Relaxed crystal structures

Li2BeO2 (Ibam), relaxed in r2SCAN:
{"group": "Ibam", "cell": {"a": 4.577, "b": 7.723, "c": 4.288}, "sites": [["Li", "8j", 0.1206, 0.3473, 0], ["Be", "4a", 0, 0, 0.25], ["O", "8j", 0.2055, 0.1047, 0]]}

Mg2TeI2 (Ibam), relaxed in r2SCAN:
{"group": "Ibam", "cell": {"a": 7.208, "b": 12.175, "c": 8.411}, "sites": [["I", "8j", 1.036, 0.3381, 0], ["Te", "4a", 0, 0, 0.25], ["Mg", "8j", 0.1582, 0.1217, 0]]}

Mg2SeI2 (Ibam), relaxed in r2SCAN:
{"group": "Ibam", "cell": {"a": 6.996, "b": 11.803, "c": 7.855}, "sites": [["I", "8j", 0.049, 0.3381, 0], ["Se", "4a", 0, 0, 0.25], ["Mg", "8j", 0.16, 0.1108, 0]]}

Cs2BeS2 (Ibam), relaxed in r2SCAN:
{"group": "Ibam", "cell": {"a": 7.248, "b": 13.773, "c": 5.957}, "sites": [["Cs", "8j", 0.1731, 0.3509, 0], ["Be", "4a", 0, 0, 0.25], ["S", "8j", 0.1521, 0.084, 0]]}

K2BeS2 (P21/c), relaxed in r2SCAN:
{"group": "P2_1/c", "cell": {"a": 6.394, "b": 12.653, "c": 6.607, "beta": 79.97}, "sites": [["K", "4e", 0.9067, 0.3453, 0.151], ["K", "4e", 0.4441, 0.3739, 0.777], ["Be", "4e", 0.1737, 0.0437, 0.9213], ["S", "4e", 0.4164, 0.1218, 0.7764], ["S", "4e", -0.0391, 0.0909, 0.1746]]}

K2BeS2 (P21/c), relaxed in r2SCAN:
{"group": "P2_1/n", "cell": {"a": 6.538, "b": 12.651, "c": 11.949, "beta": 93.92}, "sites": [["K", "4e", 0.2029, 0.3709, -0.0103], ["K", "4e", 0.8105, 0.3761, 0.2332], ["K", "4e", 0.1664, 0.3583, 0.4823], ["K", "4e", 0.8668, 0.3204, 0.7254], ["Be", "4e", 0.0088, 0.0096, 0.1166], ["Be", "4e", 0.0734, 0.0493, 0.3369], ["S", "4e", 0.1693, 0.0947, 0.9926], ["S", "4e", 0.8486, 0.1136, 0.2308], ["S", "4e", 0.1954, 0.9296, 0.2489], ["S", "4e", 0.2052, 0.1166, 0.4724]]}
